Relaxed structures from a DFT study of Cu(cod) adsorbed on Al-terminated θ-CuAl2(001)

They can include metastable forms and reference structures, such as a clean host or a free molecule. Learned potentials proposed many of the starting structures, and made any amorphous part.

A slab (Al64C8Cu25H12), relaxed in rev-vdW-DF2 with the first 48 atoms held:
109
Lattice="12.0884 0 0 0 12.0884 0 0 0 25" pbc="T T F"
Al 3.979 0.957 6
Al 10.023 0.957 6
Al 0.957 2.065 6
Al 7.001 2.065 6
Al 5.088 3.979 6
Al 11.132 3.979 6
Al 2.065 5.088 6
Al 8.11 5.088 6
Al 3.979 7.001 6
Al 10.023 7.001 6
Al 0.957 8.11 6
Al 7.001 8.11 6
Al 5.088 10.023 6
Al 11.132 10.023 6
Al 2.065 11.132 6
Al 8.11 11.132 6
Cu 0 0 7.218
Cu 6.044 0 7.218
Cu 3.022 3.022 7.218
Cu 9.066 3.022 7.218
Cu 0 6.044 7.218
Cu 6.044 6.044 7.218
Cu 3.022 9.066 7.218
Cu 9.066 9.066 7.218
Al 2.065 0.957 8.435
Al 8.11 0.957 8.435
Al 5.088 2.065 8.435
Al 11.132 2.065 8.435
Al 0.957 3.979 8.435
Al 7.001 3.979 8.435
Al 3.979 5.088 8.435
Al 10.023 5.088 8.435
Al 2.065 7.001 8.435
Al 8.11 7.001 8.435
Al 5.088 8.11 8.435
Al 11.132 8.11 8.435
Al 0.957 10.023 8.435
Al 7.001 10.023 8.435
Al 3.979 11.132 8.435
Al 10.023 11.132 8.435
Cu 0 0 9.653
Cu 6.044 0 9.653
Cu 3.022 3.022 9.653
Cu 9.066 3.022 9.653
Cu 0 6.044 9.653
Cu 6.044 6.044 9.653
Cu 3.022 9.066 9.653
Cu 9.066 9.066 9.653
Al 3.975 0.943 10.807
Al 7.014 2.031 10.819
Al 0.958 2.078 10.822
Al 5.13 3.946 10.812
Al 11.162 3.992 10.807
Al 2.087 5.102 10.804
Al 8.118 5.086 10.823
Al 3.973 6.98 10.81
Al 10.008 6.989 10.816
Al 6.985 8.105 10.813
Al 0.913 8.153 10.817
Al 5.082 9.998 10.806
Al 11.096 10.06 10.833
Al 2.074 11.153 10.804
Al 10.015 0.912 10.869
Al 8.127 11.16 10.902
Cu 12.075 0.035 12.13
Cu 3.05 3.019 12.104
Cu 9.083 2.979 12.057
Cu 6.068 6.001 12.129
Cu 0.013 6.069 12.117
Cu 3 9.061 12.116
Cu 9.047 9.097 12.148
Cu 6.035 12.063 12.111
Al 6.84 9.863 13.033
Al 2.111 0.941 13.104
Al 5.12 2.101 13.074
Al 11.251 2.21 13.096
Al 1.032 4.035 13.135
Al 3.986 5.085 13.113
Al 2.127 6.944 13.081
Al 8.153 6.953 13.094
Al 11.15 8.119 13.101
Al 0.953 10.017 13.093
Al 3.944 11.143 13.113
Al 7.029 3.967 13.204
Al 10.072 5.13 13.176
Al 5.017 8.019 13.161
Al 7.889 1.12 13.329
Al 10.354 10.828 13.417
Cu 9.192 3.074 14.417
H 7.723 11.228 14.666
C 8.288 0.039 15.023
H 11.33 0.989 14.996
C 9.722 11.592 15.205
C 10.808 0.411 15.792
H 9.645 10.706 15.871
H 6.419 2.258 15.988
H 11.6 11.843 16.197
C 7.55 0.444 16.323
H 6.556 12.051 16.314
C 8.386 2.939 16.372
H 8.047 3.983 16.419
C 9.756 2.731 16.463
C 7.286 1.936 16.592
H 10.371 3.633 16.55
C 10.451 1.448 16.881
H 8.083 12.083 17.179
H 11.405 1.751 17.34
H 6.955 2.041 17.645
H 9.868 0.962 17.679

A slab (Al64C8Cu25H12), relaxed in rev-vdW-DF2 with the first 48 atoms held:
109
Lattice="12.0884 0 0 0 12.0884 0 0 0 25" pbc="T T F"
Al 3.979 0.957 6
Al 10.023 0.957 6
Al 0.957 2.065 6
Al 7.001 2.065 6
Al 5.088 3.979 6
Al 11.132 3.979 6
Al 2.065 5.088 6
Al 8.11 5.088 6
Al 3.979 7.001 6
Al 10.023 7.001 6
Al 0.957 8.11 6
Al 7.001 8.11 6
Al 5.088 10.023 6
Al 11.132 10.023 6
Al 2.065 11.132 6
Al 8.11 11.132 6
Cu 0 0 7.218
Cu 6.044 0 7.218
Cu 3.022 3.022 7.218
Cu 9.066 3.022 7.218
Cu 0 6.044 7.218
Cu 6.044 6.044 7.218
Cu 3.022 9.066 7.218
Cu 9.066 9.066 7.218
Al 2.065 0.957 8.435
Al 8.11 0.957 8.435
Al 5.088 2.065 8.435
Al 11.132 2.065 8.435
Al 0.957 3.979 8.435
Al 7.001 3.979 8.435
Al 3.979 5.088 8.435
Al 10.023 5.088 8.435
Al 2.065 7.001 8.435
Al 8.11 7.001 8.435
Al 5.088 8.11 8.435
Al 11.132 8.11 8.435
Al 0.957 10.023 8.435
Al 7.001 10.023 8.435
Al 3.979 11.132 8.435
Al 10.023 11.132 8.435
Cu 0 0 9.653
Cu 6.044 0 9.653
Cu 3.022 3.022 9.653
Cu 9.066 3.022 9.653
Cu 0 6.044 9.653
Cu 6.044 6.044 9.653
Cu 3.022 9.066 9.653
Cu 9.066 9.066 9.653
Al 3.955 0.948 10.807
Al 10.011 0.95 10.809
Al 0.93 2.107 10.81
Al 6.973 2.059 10.803
Al 5.079 3.963 10.806
Al 11.111 3.988 10.812
Al 2.059 5.083 10.834
Al 3.967 6.98 10.812
Al 9.974 6.989 10.848
Al 0.96 8.146 10.806
Al 7.04 8.069 10.848
Al 5.13 9.975 10.819
Al 11.139 10.031 10.816
Al 2.075 11.148 10.813
Al 8.13 11.137 10.808
Al 8.137 5.099 10.91
Cu 12.057 6.072 12.038
Cu 12.086 0.04 12.108
Cu 9.049 3.007 12.11
Cu 2.964 3.051 12.139
Cu 6.087 6.027 12.147
Cu 3.038 9.07 12.123
Cu 9.088 9.051 12.138
Cu 6.038 12.067 12.117
Al 6.825 3.802 13.022
Al 8.139 0.905 13.101
Al 2.07 0.957 13.113
Al 11.205 2.145 13.053
Al 3.967 5.111 13.106
Al 5.094 8.118 13.103
Al 11.231 8.222 13.076
Al 6.985 10.021 13.103
Al 0.977 10.081 13.127
Al 3.923 11.182 13.082
Al 10.027 11.161 13.12
Al 4.976 1.983 13.167
Al 2.121 7.003 13.15
Al 0.982 4.074 13.312
Al 10.162 4.932 13.272
Al 7.831 7.348 13.455
Cu 12.078 6.194 14.395
H 8.318 4.489 14.65
C 9.103 5.204 15.008
C 8.341 6.522 15.25
H 10.165 8.867 15.37
H 7.327 6.235 15.608
H 10.022 3.472 15.854
H 0.309 8.041 16.044
C 11.53 7.371 16.091
C 9.68 4.457 16.223
C 10.232 8.141 16.203
C 8.882 7.437 16.362
C 11.811 6.055 16.465
H 8.141 8.242 16.517
H 0.775 5.846 16.687
H 8.852 4.237 16.927
C 10.834 5.067 17.064
H 10.364 8.783 17.099
H 8.886 6.87 17.311
H 11.424 4.224 17.455
H 10.398 5.557 17.952

A slab (Al64C8Cu25H12), relaxed in rev-vdW-DF2 with the first 48 atoms held:
109
Lattice="12.0884 0 0 0 12.0884 0 0 0 25" pbc="T T F"
Al 3.979 0.957 6
Al 10.023 0.957 6
Al 0.957 2.065 6
Al 7.001 2.065 6
Al 5.088 3.979 6
Al 11.132 3.979 6
Al 2.065 5.088 6
Al 8.11 5.088 6
Al 3.979 7.001 6
Al 10.023 7.001 6
Al 0.957 8.11 6
Al 7.001 8.11 6
Al 5.088 10.023 6
Al 11.132 10.023 6
Al 2.065 11.132 6
Al 8.11 11.132 6
Cu 0 0 7.218
Cu 6.044 0 7.218
Cu 3.022 3.022 7.218
Cu 9.066 3.022 7.218
Cu 0 6.044 7.218
Cu 6.044 6.044 7.218
Cu 3.022 9.066 7.218
Cu 9.066 9.066 7.218
Al 2.065 0.957 8.435
Al 8.11 0.957 8.435
Al 5.088 2.065 8.435
Al 11.132 2.065 8.435
Al 0.957 3.979 8.435
Al 7.001 3.979 8.435
Al 3.979 5.088 8.435
Al 10.023 5.088 8.435
Al 2.065 7.001 8.435
Al 8.11 7.001 8.435
Al 5.088 8.11 8.435
Al 11.132 8.11 8.435
Al 0.957 10.023 8.435
Al 7.001 10.023 8.435
Al 3.979 11.132 8.435
Al 10.023 11.132 8.435
Cu 0 0 9.653
Cu 6.044 0 9.653
Cu 3.022 3.022 9.653
Cu 9.066 3.022 9.653
Cu 0 6.044 9.653
Cu 6.044 6.044 9.653
Cu 3.022 9.066 9.653
Cu 9.066 9.066 9.653
Al 10.002 0.942 10.802
Al 3.973 0.957 10.833
Al 0.927 2.111 10.814
Al 6.965 2.065 10.772
Al 11.12 4.026 10.836
Al 2.08 5.088 10.79
Al 8.166 5.143 10.828
Al 3.974 6.966 10.776
Al 7.013 8.101 10.814
Al 5.113 9.994 10.823
Al 11.152 10.008 10.822
Al 2.084 11.142 10.807
Al 8.11 11.132 10.83
Al 5.033 3.984 10.877
Al 10.034 6.995 10.89
Al 0.977 8.104 10.863
Cu 0.001 0.013 12.114
Cu 6.025 0.003 12.138
Cu 3.016 3.024 12.116
Cu 9.105 3.051 12.11
Cu 6.03 6.017 12.076
Cu 3.045 9.029 12.134
Cu 0.028 6.071 12.157
Cu 9.084 9.054 12.153
Al 6.941 3.82 12.875
Al 2.084 0.935 13.107
Al 8.107 0.954 13.093
Al 11.197 2.083 13.074
Al 1.015 3.992 13.135
Al 2.31 6.782 13.056
Al 5.13 8.084 13.093
Al 11.249 8.229 13.095
Al 6.963 9.98 13.11
Al 1.005 10.065 13.14
Al 3.936 11.149 13.104
Al 9.981 11.199 13.1
Al 8.029 7.062 13.179
Al 4.96 1.981 13.307
Al 10.412 4.757 13.45
Al 4.192 4.845 13.54
H 7.636 5.128 14.583
C 8.251 6.005 14.91
Cu 5.819 3.676 15
C 9.656 5.476 15.203
H 9.036 2.741 15.3
H 10.327 6.33 15.434
H 6.506 7.052 15.599
C 7.437 6.646 16.04
C 8.87 3.224 16.284
H 10.794 4.121 16.439
C 9.751 4.479 16.378
H 7.981 7.516 16.452
C 7.385 3.272 16.56
H 6.953 2.267 16.669
H 9.263 2.486 17.011
C 6.579 4.317 16.961
C 7.003 5.744 17.234
H 9.568 4.991 17.339
H 5.605 4.034 17.383
H 6.162 6.254 17.731
H 7.816 5.714 17.977

A slab (Al64C8Cu25H12), relaxed in rev-vdW-DF2 with the first 48 atoms held:
109
Lattice="12.0884 0 0 0 12.0884 0 0 0 25" pbc="T T F"
Al 3.979 0.957 6
Al 10.023 0.957 6
Al 0.957 2.065 6
Al 7.001 2.065 6
Al 5.088 3.979 6
Al 11.132 3.979 6
Al 2.065 5.088 6
Al 8.11 5.088 6
Al 3.979 7.001 6
Al 10.023 7.001 6
Al 0.957 8.11 6
Al 7.001 8.11 6
Al 5.088 10.023 6
Al 11.132 10.023 6
Al 2.065 11.132 6
Al 8.11 11.132 6
Cu 0 0 7.218
Cu 6.044 0 7.218
Cu 3.022 3.022 7.218
Cu 9.066 3.022 7.218
Cu 0 6.044 7.218
Cu 6.044 6.044 7.218
Cu 3.022 9.066 7.218
Cu 9.066 9.066 7.218
Al 2.065 0.957 8.435
Al 8.11 0.957 8.435
Al 5.088 2.065 8.435
Al 11.132 2.065 8.435
Al 0.957 3.979 8.435
Al 7.001 3.979 8.435
Al 3.979 5.088 8.435
Al 10.023 5.088 8.435
Al 2.065 7.001 8.435
Al 8.11 7.001 8.435
Al 5.088 8.11 8.435
Al 11.132 8.11 8.435
Al 0.957 10.023 8.435
Al 7.001 10.023 8.435
Al 3.979 11.132 8.435
Al 10.023 11.132 8.435
Cu 0 0 9.653
Cu 6.044 0 9.653
Cu 3.022 3.022 9.653
Cu 9.066 3.022 9.653
Cu 0 6.044 9.653
Cu 6.044 6.044 9.653
Cu 3.022 9.066 9.653
Cu 9.066 9.066 9.653
Al 3.952 0.944 10.778
Al 6.996 2.062 10.822
Al 11.152 3.906 10.758
Al 5.108 3.956 10.807
Al 2.117 5.127 10.758
Al 8.12 5.09 10.821
Al 3.975 7.033 10.828
Al 10.003 7.006 10.814
Al 0.977 8.125 10.839
Al 6.98 8.134 10.804
Al 11.152 10.006 10.816
Al 2.057 11.142 10.804
Al 8.133 11.161 10.809
Al 10.049 0.973 10.867
Al 0.974 2.006 10.904
Al 5.064 10.035 10.878
Cu 0 6.065 12.023
Cu 0.011 0.015 12.148
Cu 3.026 3.015 12.11
Cu 9.074 3.014 12.136
Cu 6.042 6.04 12.108
Cu 9.093 9.051 12.126
Cu 6.013 12.076 12.14
Cu 3.012 9.091 12.175
Al 0.874 3.92 12.875
Al 3.921 5.172 13.039
Al 8.128 0.911 13.102
Al 5.069 2.071 13.121
Al 6.946 3.929 13.096
Al 9.968 5.108 13.08
Al 8.113 6.982 13.101
Al 5.122 8.128 13.127
Al 0.884 9.985 13.108
Al 6.99 9.976 13.1
Al 9.996 11.137 13.09
Al 3.719 11.395 13.054
Al 11.122 8.048 13.246
Al 2.012 7.021 13.275
Al 11.001 2.014 13.376
Al 1.851 1.176 13.588
Cu 12.055 5.728 14.379
H 2.015 3.82 14.879
C 11.635 1.808 15.318
H 11.423 0.721 15.369
C 1.092 1.874 15.397
H 9.503 3.829 15.466
C 1.839 3.168 15.763
H 1.414 1.111 16.136
H 2.859 2.856 16.052
C 11.078 5.074 16.221
C 10.218 3.837 16.312
H 10.485 5.997 16.256
C 10.811 2.43 16.463
C 0.342 5.22 16.475
H 9.932 1.777 16.611
H 0.675 6.243 16.686
C 1.339 4.143 16.86
H 9.575 4.012 17.199
H 2.232 4.672 17.227
H 11.38 2.365 17.409
H 0.946 3.576 17.72
